Relaxed point defects in Hf3GeN (Cmcm)

Each is one defect in a periodic cell, named by the atoms that it adds and removes. Nearby atoms may have rearranged, and its site needn't be the most stable one. Unless it was free, the lattice is the bulk crystal's, which may come from another functional.

One interstitial He atom (Ge10HeHf30N10), relaxed in r2SCAN with the lattice free:
51
Lattice="0 0.0021 8.5174 8.5805 -5.5499 -0.0013 17.161 0 0" pbc="T T T"
Hf 5.135 -1.456 0.432
Hf 15.46 -1.456 0.432
Hf 18.878 -1.489 0.432
Hf 8.477 -1.417 0.464
Hf 12.118 -1.417 0.464
Hf 8.594 -4.917 2.092
Hf 12.001 -4.917 2.092
Hf 15.429 -4.909 2.106
Hf 18.878 -4.937 2.077
Hf 22.327 -4.909 2.106
Ge 6.854 -2.833 2.113
Ge 13.741 -2.833 2.113
Ge 17.161 -2.838 2.099
Ge 20.594 -2.838 2.099
Ge 10.297 -2.827 2.207
Hf 5.141 -1.454 3.767
Hf 15.454 -1.454 3.767
Hf 18.878 -1.458 3.76
Hf 8.559 -1.442 3.765
Hf 12.036 -1.442 3.765
N 15.434 -5.54 4.223
N 18.878 -5.523 4.202
N 22.322 -5.54 4.223
N 0.008 0.001 4.218
N 3.426 0.001 4.218
Hf 6.878 -4.087 4.688
Hf 10.297 -4.087 4.707
Hf 13.717 -4.087 4.688
Hf 17.147 -4.076 4.67
Hf 20.609 -4.076 4.67
Ge 8.565 -2.693 6.319
Ge 12.029 -2.693 6.319
Ge 18.878 -2.744 6.346
Hf 3.434 -0.656 6.338
Hf 17.161 -0.656 6.338
Hf 6.851 -0.61 6.349
Hf 13.744 -0.61 6.349
Hf 10.297 -0.549 6.299
Ge 5.158 -2.732 6.356
Ge 15.437 -2.732 6.356
Hf 10.297 -4.22 7.959
Hf 6.892 -4.087 8.023
Hf 13.703 -4.087 8.023
Hf 17.154 -4.085 8.026
Hf 20.602 -4.085 8.026
He 10.297 -2.275 8.261
N 15.427 -5.537 8.486
N 22.329 -5.537 8.486
N 3.431 -0.025 8.476
N 10.297 -0.027 8.458
N 17.163 -0.025 8.476

One interstitial O atom (Ge14Hf42N14O), relaxed in r2SCAN with the lattice free:
71
Lattice="0 0 8.5267 12.0018 5.5459 0 24.0037 22.1838 0" pbc="T T T"
Hf 6.875 4.075 0.43
Hf 12.012 9.621 0.43
Hf 17.155 15.193 0.426
Hf 20.591 15.174 0.422
Hf 25.736 20.739 0.426
Hf 34.302 26.266 0.422
Hf 15.445 9.602 0.48
Ge 5.173 2.695 2.105
Hf 8.564 6.157 2.105
Hf 11.997 6.157 2.105
Ge 13.714 8.241 2.105
Ge 10.287 8.255 2.105
Hf 13.733 11.717 2.105
Hf 17.156 11.717 2.105
Ge 15.445 13.831 2.105
Ge 18.867 13.817 2.105
Hf 18.892 17.249 2.105
Hf 22.325 17.249 2.105
Ge 24.024 19.363 2.105
Hf 27.446 22.813 2.105
Ge 32.604 24.893 2.105
Hf 15.445 9.602 3.729
Hf 6.875 4.075 3.779
Hf 12.012 9.621 3.779
Hf 17.155 15.193 3.783
Hf 20.591 15.174 3.787
Hf 25.736 20.739 3.783
Hf 34.302 26.266 3.787
N 8.574 5.53 4.234
N 13.752 11.058 4.237
N 17.137 11.058 4.237
N 18.885 16.632 4.23
N 22.315 16.622 4.234
N 24.006 22.178 4.23
N 27.446 22.192 4.23
Hf 15.445 12.609 4.65
Hf 1.719 1.451 4.678
Hf 10.268 6.982 4.677
Hf 18.846 12.53 4.704
Hf 20.622 18.074 4.677
Hf 24.045 18.075 4.704
Hf 29.17 23.635 4.678
Ge 3.443 2.762 6.368
Hf 8.574 4.904 6.368
Ge 11.97 8.288 6.368
Hf 13.671 10.373 6.368
Hf 17.218 10.373 6.368
O 15.445 11.454 6.368
Ge 20.575 13.908 6.368
Ge 17.192 13.991 6.368
Hf 18.897 16.048 6.368
Hf 22.315 15.996 6.368
Ge 22.316 19.454 6.368
Ge 25.699 19.537 6.368
Hf 23.994 21.594 6.368
Hf 27.446 21.589 6.368
Ge 30.921 24.926 6.368
Hf 18.846 12.53 8.031
Hf 24.045 18.075 8.031
Hf 1.719 1.451 8.058
Hf 10.268 6.982 8.059
Hf 15.445 12.609 8.086
Hf 20.622 18.074 8.059
Hf 29.17 23.635 8.058
N 8.574 5.53 8.502
N 13.752 11.058 8.499
N 17.137 11.058 8.499
N 18.885 16.632 8.506
N 22.315 16.622 8.502
N 24.006 22.178 8.506
N 27.446 22.192 8.506

One interstitial H atom (Ge14HHf42N14), relaxed in r2SCAN with the lattice free:
71
Lattice="0 0 8.5045 12.0087 5.527 0 24.0174 22.1081 0" pbc="T T T"
Hf 6.85 4.069 0.418
Hf 11.999 9.596 0.418
Hf 15.429 9.584 0.434
Hf 17.143 15.123 0.424
Hf 20.573 15.123 0.42
Hf 25.724 20.65 0.424
Hf 34.302 26.177 0.42
Ge 5.14 2.706 2.099
Hf 8.562 6.143 2.099
Hf 11.998 6.144 2.099
Ge 10.281 8.239 2.099
Ge 13.71 8.233 2.099
Hf 13.718 11.672 2.099
Hf 17.14 11.672 2.099
Ge 15.429 13.77 2.099
Ge 18.859 13.763 2.099
Hf 18.861 17.198 2.099
Hf 22.296 17.197 2.099
Ge 24.008 19.291 2.099
Hf 27.438 22.729 2.099
Ge 32.587 24.82 2.099
Hf 6.85 4.069 3.78
Hf 11.999 9.596 3.78
Hf 15.429 9.584 3.764
Hf 17.143 15.123 3.774
Hf 20.573 15.123 3.778
Hf 25.724 20.65 3.774
Hf 34.302 26.177 3.778
N 8.564 5.516 4.225
N 13.726 11.042 4.232
N 17.132 11.042 4.232
N 18.862 16.573 4.224
N 22.295 16.57 4.225
N 27.438 22.103 4.225
N 36.014 27.627 4.224
Hf 1.707 1.439 4.674
Hf 10.276 6.96 4.666
Hf 15.429 12.525 4.654
Hf 18.852 12.492 4.677
Hf 20.582 18.014 4.666
Hf 24.015 18.019 4.677
Hf 29.152 23.547 4.674
Ge 3.421 2.803 6.351
Hf 8.564 4.888 6.351
Ge 11.981 8.3 6.351
Hf 13.679 10.377 6.351
Hf 17.179 10.377 6.351
H 15.429 11.454 6.351
Ge 20.572 13.848 6.351
Ge 17.153 13.879 6.351
Hf 22.294 15.942 6.351
Hf 18.862 15.954 6.351
Ge 22.295 19.375 6.351
Ge 25.714 19.406 6.351
Hf 24.005 21.481 6.351
Hf 27.438 21.476 6.351
Ge 30.886 24.882 6.351
Hf 1.707 1.439 8.029
Hf 10.276 6.96 8.036
Hf 15.429 12.525 8.049
Hf 18.852 12.492 8.026
Hf 20.582 18.014 8.036
Hf 24.015 18.019 8.026
Hf 29.152 23.547 8.029
N 8.564 5.516 8.477
N 13.726 11.042 8.47
N 17.132 11.042 8.47
N 18.862 16.573 8.479
N 22.295 16.57 8.477
N 27.438 22.103 8.477
N 36.014 27.627 8.479

One interstitial F atom (FGe14Hf42N14), relaxed in r2SCAN with the lattice free:
71
Lattice="0 0 8.5174 12.0151 5.5467 0 24.0302 22.1869 0" pbc="T T T"
N 8.604 5.533 0.012
N 13.742 11.115 0.012
N 17.186 11.092 0.016
N 18.881 16.627 0.012
N 22.314 16.639 0.016
Hf 6.872 4.083 0.461
Hf 12.033 9.654 0.466
Hf 15.452 9.654 0.466
Hf 17.184 15.173 0.465
Hf 20.613 15.176 0.461
Hf 25.757 20.711 0.486
Hf 34.331 26.266 0.465
Ge 5.15 2.724 2.139
Hf 8.616 6.159 2.139
Hf 12.041 6.168 2.139
Ge 10.32 8.27 2.139
Ge 13.742 8.3 2.139
Hf 13.742 11.739 2.139
Hf 17.19 11.717 2.139
Ge 15.469 13.808 2.139
Ge 18.909 13.807 2.139
Hf 18.869 17.252 2.139
Hf 22.31 17.263 2.139
Ge 24.03 19.355 2.139
Hf 27.458 22.808 2.139
Ge 32.606 24.9 2.139
Hf 6.872 4.083 3.818
Hf 12.033 9.654 3.813
Hf 15.452 9.654 3.813
Hf 17.184 15.173 3.814
Hf 20.613 15.176 3.818
Hf 25.758 20.711 3.793
Hf 34.331 26.266 3.814
N 8.604 5.533 4.266
N 13.742 11.115 4.267
N 17.186 11.092 4.263
N 18.881 16.627 4.266
N 22.314 16.639 4.263
N 24.075 22.166 4.296
N 27.44 22.166 4.296
Hf 1.727 1.564 4.617
Hf 10.343 6.989 4.736
Hf 18.928 12.526 4.705
Hf 15.465 12.551 4.716
Hf 20.572 18.073 4.705
Hf 24.034 18.098 4.716
Hf 29.157 23.63 4.736
Ge 3.458 2.888 6.398
Hf 8.601 4.907 6.398
Ge 12.011 8.435 6.398
Hf 13.742 10.502 6.398
Hf 17.193 10.496 6.398
Ge 17.24 13.818 6.398
Ge 20.626 13.905 6.398
Hf 18.884 16.001 6.398
Hf 22.307 16.043 6.398
Ge 22.26 19.365 6.398
Ge 25.757 19.452 6.398
Hf 23.895 21.422 6.398
Hf 27.62 21.422 6.398
F 25.758 22.562 6.398
Ge 30.889 24.998 6.398
Hf 10.343 6.989 8.06
Hf 18.928 12.526 8.091
Hf 15.465 12.551 8.08
Hf 20.572 18.073 8.091
Hf 24.034 18.098 8.08
Hf 29.157 23.63 8.06
Hf 1.727 1.564 8.179
N 24.075 22.166 8.5
N 27.44 22.166 8.5

One interstitial C atom (CGe14Hf42N14), relaxed in r2SCAN with the lattice free:
71
Lattice="0 0 8.5095 11.9551 5.5828 0 23.9102 22.3312 -0.0001" pbc="T T T"
Hf 17.071 15.271 0.446
Hf 20.53 15.276 0.434
Hf 25.568 20.859 0.434
Hf 6.736 4.135 0.514
Hf 11.981 9.705 0.457
Hf 15.452 9.717 0.514
Hf 34.117 26.453 0.457
C 5.116 4.205 2.123
Hf 8.552 6.243 2.123
Hf 11.944 6.201 2.123
Ge 10.269 8.327 2.123
Ge 13.693 8.31 2.123
Hf 13.636 11.826 2.123
Hf 17.071 11.934 2.123
Ge 15.32 13.969 2.123
Ge 18.823 13.969 2.123
Hf 18.852 17.244 2.123
Hf 22.199 17.367 2.123
Ge 23.874 19.492 2.123
Hf 27.246 22.827 2.123
Ge 29.027 24.666 2.123
Ge 32.405 25.059 2.123
Hf 6.736 4.135 3.732
Hf 15.452 9.717 3.732
Hf 11.981 9.705 3.789
Hf 17.071 15.271 3.8
Hf 20.53 15.276 3.812
Hf 25.568 20.859 3.812
Hf 34.117 26.453 3.788
N 8.52 5.595 4.249
N 13.668 11.178 4.249
N 11.936 5.583 4.256
N 17.071 11.291 4.335
N 18.788 16.727 4.268
N 22.207 16.749 4.256
N 27.31 22.31 4.268
Hf 1.703 1.453 4.703
Hf 10.259 7.05 4.712
Hf 15.357 12.646 4.707
Hf 18.786 12.646 4.707
Hf 20.485 18.201 4.703
Hf 23.884 18.216 4.712
Hf 29.027 23.754 4.751
Ge 3.4 2.87 6.378
Hf 8.52 4.977 6.378
Ge 11.973 8.44 6.378
Hf 13.667 10.56 6.378
Hf 17.071 10.556 6.378
Ge 17.071 14.035 6.378
Ge 20.515 14.012 6.378
Hf 18.798 16.091 6.378
Hf 22.215 16.119 6.378
Ge 22.17 19.606 6.378
Ge 25.583 19.595 6.378
Hf 23.883 21.702 6.378
Hf 27.3 21.674 6.378
Ge 30.743 25.202 6.378
Hf 10.259 7.05 8.043
Hf 15.357 12.646 8.049
Hf 18.786 12.646 8.049
Hf 23.884 18.216 8.043
Hf 29.027 23.754 8.004
Hf 1.703 1.453 8.053
Hf 20.485 18.201 8.053
N 17.071 11.291 8.42
N 8.52 5.595 8.507
N 11.936 5.583 8.5
N 13.668 11.178 8.507
N 18.788 16.727 8.488
N 22.207 16.749 8.5
N 27.31 22.31 8.487

One interstitial B atom (BGe14Hf42N14), relaxed in r2SCAN with the lattice free:
71
Lattice="0 0 8.5134 11.9623 5.5908 0 23.9246 22.3631 -0.0001" pbc="T T T"
N 8.562 5.581 0.018
N 13.666 11.201 0.034
N 17.099 11.201 0.034
N 18.795 16.744 0.011
N 22.203 16.762 0.018
N 23.932 22.335 0.011
N 27.345 22.231 0.091
Hf 6.83 4.128 0.466
Hf 11.972 9.718 0.466
Hf 15.382 9.76 0.512
Hf 17.096 15.281 0.474
Hf 20.527 15.293 0.475
Hf 25.631 20.872 0.473
Hf 34.163 26.475 0.475
Ge 5.131 2.71 2.143
Hf 8.568 6.208 2.143
Hf 11.978 6.188 2.143
Ge 10.284 8.312 2.143
Ge 13.672 8.301 2.143
Hf 13.655 11.834 2.143
Hf 17.11 11.834 2.143
Ge 15.382 13.894 2.143
Ge 18.83 13.911 2.143
Hf 18.787 17.369 2.143
Hf 22.197 17.39 2.143
Ge 23.898 19.502 2.143
Hf 27.345 22.952 2.143
Ge 32.443 25.084 2.142
Hf 6.83 4.128 3.819
Hf 11.972 9.718 3.819
Hf 15.382 9.76 3.773
Hf 17.096 15.281 3.812
Hf 20.527 15.293 3.81
Hf 25.631 20.872 3.812
Hf 34.163 26.475 3.81
N 27.345 22.231 4.194
N 8.562 5.581 4.267
N 13.666 11.201 4.252
N 17.099 11.201 4.252
N 18.795 16.744 4.274
N 22.203 16.762 4.267
N 23.932 22.335 4.274
Hf 10.289 7.04 4.733
Hf 18.847 12.643 4.706
Hf 15.382 12.661 4.72
Hf 20.476 18.222 4.733
Hf 23.881 18.234 4.706
Hf 1.774 1.442 4.767
Hf 28.991 23.805 4.766
Hf 8.552 4.961 6.399
Ge 12.002 8.45 6.399
Ge 15.382 8.848 6.399
Hf 13.604 10.691 6.399
Hf 17.161 10.691 6.399
Ge 17.144 13.946 6.399
Ge 20.537 14.013 6.399
Hf 18.824 16.096 6.399
Hf 22.213 16.143 6.399
Ge 25.583 19.537 6.399
Ge 22.19 19.604 6.399
Hf 27.345 21.541 6.399
Hf 23.903 21.687 6.399
B 27.345 23.726 6.399
Ge 30.725 25.222 6.399
Hf 1.774 1.442 8.032
Hf 28.991 23.805 8.032
Hf 10.289 7.04 8.066
Hf 18.847 12.643 8.093
Hf 15.382 12.661 8.078
Hf 20.476 18.222 8.065
Hf 23.881 18.234 8.093

One interstitial Ni atom (Ge14Hf42N14Ni), relaxed in r2SCAN with the lattice free:
71
Lattice="0 0.0404 8.5108 12.0825 5.563 0.0263 24.1651 22.2522 0.1052" pbc="T T T"
N 17.261 11.139 0.063
N 13.803 11.172 0.142
N 22.427 16.702 0.09
Hf 6.887 4.111 0.467
Hf 12.085 9.671 0.515
Hf 15.521 9.671 0.515
Hf 17.273 15.225 0.516
Hf 20.719 15.237 0.52
Hf 25.885 20.786 0.548
Hf 34.498 26.351 0.569
Ge 5.192 2.686 2.119
Hf 8.625 6.184 2.132
Hf 12.091 6.16 2.127
Ge 10.331 8.249 2.145
Ge 13.803 8.321 2.229
Hf 13.803 11.8 2.218
Hf 17.297 11.825 2.153
Ge 15.547 13.883 2.191
Ge 19.013 13.885 2.19
Hf 18.981 17.31 2.185
Hf 22.391 17.388 2.179
Ge 24.142 19.446 2.217
Hf 27.598 22.849 2.206
Ge 32.757 25.012 2.243
Hf 11.867 9.795 3.725
Hf 15.739 9.795 3.725
Hf 6.915 4.144 3.806
Hf 17.271 15.236 3.862
Hf 20.69 15.27 3.858
Hf 25.885 20.721 3.885
Hf 34.499 26.362 3.914
N 8.636 5.592 4.283
N 17.323 11.2 4.316
N 18.97 16.718 4.336
N 22.365 16.764 4.342
N 13.803 11.166 4.357
N 27.672 22.227 4.35
N 36.181 27.79 4.376
Hf 1.72 1.157 4.738
Hf 10.332 7.025 4.746
Hf 15.557 12.63 4.775
Hf 19.017 12.616 4.768
Hf 20.671 18.179 4.794
Hf 24.132 18.193 4.801
Hf 29.356 23.715 4.825
Ni 13.803 9.002 4.859
Ge 3.458 2.911 6.398
Hf 8.619 4.962 6.417
Ge 12.065 8.474 6.424
Ge 17.288 13.97 6.445
Ge 20.723 14.005 6.442
Hf 17.278 10.57 6.453
Hf 18.987 16.088 6.469
Hf 22.41 16.133 6.479
Ge 22.401 19.533 6.471
Ge 25.885 19.498 6.495
Hf 24.136 21.582 6.508
Hf 27.635 21.582 6.508
Ge 31.048 25.131 6.495
Hf 13.803 10.727 6.552
Hf 1.72 1.48 8.062
Hf 10.372 7.054 8.069
Hf 19.006 12.632 8.111
Hf 20.682 18.195 8.138
Hf 29.317 23.743 8.147
Hf 15.57 12.654 8.15
Hf 24.118 18.217 8.177
N 8.629 5.601 8.528
N 18.977 16.727 8.58
N 24.151 22.27 8.598
N 27.62 22.27 8.598

One interstitial S atom (Ge14Hf42N14S), relaxed in r2SCAN with the lattice free:
71
Lattice="0.0003 0.0198 8.568 -12.0747 5.5574 0.0122 24.149 -22.2305 -0.0497" pbc="T T T"
Hf 8.614 -12.591 0.395
Hf 12.035 -12.574 0.385
Hf 3.421 -7.006 0.395
Hf 6.876 -6.993 0.404
Hf -1.757 -1.464 0.403
Hf 17.245 -18.18 0.465
Hf -10.413 4.069 0.456
Hf 15.475 -15.939 1.902
Ge 19.006 -19.571 2.027
Hf 12.039 -16.043 2.048
Ge 10.328 -13.951 2.071
Ge 13.748 -13.91 2.078
Hf 6.916 -10.477 2.061
Hf 10.288 -10.513 2.072
Ge 8.6 -8.373 2.081
Ge 5.166 -8.347 2.085
Hf 1.681 -4.944 2.087
Hf 5.149 -4.929 2.087
Ge -0.082 -2.881 2.065
Hf -3.443 0.594 2.098
Ge -8.67 2.701 2.119
Hf 17.366 -18.237 3.644
Hf 8.613 -12.583 3.743
Hf 1.538 -1.547 3.733
Hf 12.03 -12.565 3.764
Hf 3.423 -6.985 3.766
Hf 6.883 -6.984 3.772
Hf -1.758 -1.457 3.778
S 15.493 -16.708 4.175
N 6.902 -11.133 4.194
N 10.302 -11.118 4.215
N 1.682 -5.554 4.224
N 5.15 -5.544 4.225
N -3.461 0.006 4.237
N -0.043 -0.004 4.241
Hf 22.412 -20.773 4.652
Hf 13.66 -15.142 4.724
Hf 8.59 -9.656 4.699
Hf 5.292 -9.542 4.71
Hf -0.067 -4.109 4.679
Hf 3.415 -4.104 4.691
Hf -5.186 1.463 4.687
Ge 20.709 -19.458 6.34
N 17.227 -16.297 6.356
Ge 12.012 -13.789 6.381
Hf 6.904 -11.799 6.37
Hf 10.287 -11.718 6.363
Ge 3.372 -8.182 6.366
Ge 6.944 -8.161 6.387
Hf 1.666 -6.125 6.374
Hf 5.147 -6.141 6.377
Ge 1.644 -2.796 6.365
Ge -1.766 -2.716 6.382
Hf -3.445 -0.556 6.387
Hf -0.039 -0.629 6.401
Ge -6.909 2.74 6.391
Hf 15.497 -17.419 6.516
Hf 22.411 -20.763 8.037
Hf 13.755 -15.192 8.001
Hf 5.183 -9.583 8.045
Hf 8.588 -9.649 8.035
Hf -0.057 -4.096 8.067
Hf 3.411 -4.083 8.077
Hf -5.19 1.472 8.084
N 15.498 -16.687 8.506
N 6.882 -11.127 8.522
N 10.312 -11.106 8.504
N 1.684 -5.54 8.52
N 5.144 -5.533 8.524
N -3.466 0.016 8.532
N -0.032 0.006 8.529

One interstitial Cl atom (ClGe14Hf42N14), relaxed in r2SCAN with the lattice free:
71
Lattice="0 -0.0125 8.5338 12.0402 5.5749 -0.008 24.0805 22.2995 -0.0322" pbc="T T T"
Hf 6.904 4.122 0.417
Hf 12.042 9.696 0.409
Hf 15.532 9.689 0.386
Hf 17.179 15.272 0.401
Hf 20.591 15.264 0.378
Hf 25.831 20.773 0.488
Hf 34.373 26.348 0.48
Ge 5.193 2.756 2.098
Hf 8.577 6.244 2.089
Ge 10.275 8.39 2.09
Ge 13.809 8.39 2.09
Hf 13.847 11.677 2.084
Hf 17.218 11.767 2.079
Ge 15.489 13.856 2.094
Ge 18.891 13.906 2.082
Hf 18.905 17.342 2.071
Hf 22.277 17.252 2.076
Ge 24.082 19.075 2.06
N 24.082 20.963 2.054
Hf 27.547 22.969 2.064
Ge 32.675 25.006 2.078
Hf 12.042 6.371 2.229
Hf 34.463 26.417 3.645
Hf 25.741 20.842 3.653
Hf 6.905 4.123 3.767
Hf 12.042 9.7 3.769
Hf 15.527 9.693 3.777
Hf 17.179 15.273 3.751
Hf 20.596 15.268 3.768
N 8.613 5.584 4.217
N 13.774 11.143 4.236
N 17.216 11.156 4.218
N 18.908 16.73 4.21
N 22.35 16.718 4.227
N 27.511 22.309 4.193
N 12.042 5.706 4.274
Hf 29.26 23.765 4.643
Hf 1.754 1.497 4.707
Hf 10.289 7.072 4.699
Hf 15.492 12.602 4.665
Hf 18.904 12.615 4.659
Hf 20.632 18.177 4.657
Hf 24.082 18.176 4.699
Hf 24.082 21.544 6.125
Ge 3.514 2.893 6.32
Hf 8.599 4.949 6.344
Hf 17.241 10.547 6.35
Ge 17.192 13.997 6.342
Ge 20.569 14.043 6.304
Hf 18.882 16.122 6.342
Hf 22.346 16.074 6.345
Ge 22.321 19.548 6.343
Ge 25.843 19.548 6.343
Hf 27.525 21.674 6.32
Ge 30.972 25.146 6.326
Ge 12.042 8.438 6.373
Hf 13.777 10.499 6.353
Hf 1.918 1.602 8.004
Hf 10.125 7.177 7.996
Hf 15.494 12.602 8.033
Hf 18.898 12.622 8.019
Hf 20.63 18.176 8.025
Hf 24.082 18.156 7.975
Hf 29.265 23.772 8.003
Cl 12.042 5.709 8.353
N 8.605 5.568 8.482
N 13.778 11.136 8.473
N 17.221 11.15 8.478
N 18.903 16.725 8.47
N 22.345 16.71 8.465
N 27.519 22.293 8.458

One interstitial Ag atom (AgGe14Hf42N14), relaxed in r2SCAN with the lattice free:
71
Lattice="0.0141 -0.0347 8.5614 -11.9324 5.6629 -0.0424 23.8627 -22.656 0.1303" pbc="T T T"
N -3.364 0.029 0
N 5.163 -5.593 0.057
Hf 11.909 -12.332 0.374
Hf 3.452 -6.98 0.442
Hf -1.738 -1.501 0.443
Hf -10.175 4.13 0.396
Hf 17.155 -18.475 0.547
Hf 8.568 -12.734 0.539
Hf 6.808 -7.102 0.517
Ge 12.34 -14.47 1.356
Hf -6.728 0.727 2.141
Ge -8.433 2.856 2.12
Ge 18.871 -19.874 2.246
Hf 6.791 -10.675 2.205
Hf 10.212 -10.561 2.206
Ge 5.035 -8.557 2.19
Ge 8.462 -8.521 2.192
Hf 1.766 -4.891 2.175
Ge 0.011 -2.807 2.167
Hf -3.363 0.572 2.157
Hf 11.936 -16.743 2.291
Hf 15.44 -16.657 2.251
Ge 10.166 -14.264 2.287
Ag 14.329 -14.291 2.509
Hf 12.002 -12.733 3.813
Hf -10.161 4.112 3.846
Hf 8.58 -12.749 3.885
Hf 6.823 -7.116 3.871
Hf -1.741 -1.526 3.871
Hf 17.168 -18.505 3.958
Hf 3.536 -6.9 3.995
N 6.845 -11.3 4.343
N 10.276 -11.277 4.3
N 1.743 -5.58 4.289
N 5.229 -5.565 4.338
N -3.366 -0.007 4.308
N 15.398 -17.042 4.429
N 0.032 -0.059 4.37
Hf 0.025 -4.141 4.735
Hf -5 1.511 4.739
Hf 5.107 -9.861 4.81
Hf 8.498 -9.813 4.778
Hf 3.507 -4.08 4.761
Hf 22.233 -21.214 4.904
Hf 13.65 -15.645 4.931
Ge 11.997 -13.956 6.413
Hf 10.24 -11.849 6.434
Hf 1.76 -6.141 6.42
Ge -1.731 -2.806 6.413
Ge 1.767 -2.828 6.434
Hf 0.018 -0.787 6.441
Hf -3.39 -0.648 6.434
Ge -6.692 2.873 6.417
Hf 15.43 -17.743 6.52
Hf 6.877 -11.952 6.47
Ge 6.799 -8.406 6.464
Ge 3.421 -8.348 6.485
Hf 5.193 -6.209 6.476
Ge 20.565 -19.719 6.572
Hf 13.703 -15.677 8.077
Hf 5.11 -9.873 8.144
Hf 0.012 -4.06 8.095
Hf 3.496 -4.129 8.137
Hf -5.009 1.481 8.105
Hf 22.276 -21.219 8.234
Hf 8.488 -9.815 8.151
N 0.034 -0.172 8.52
N 15.405 -17.066 8.633
N 6.856 -11.327 8.613
N 10.149 -11.195 8.588
N 1.81 -5.545 8.571
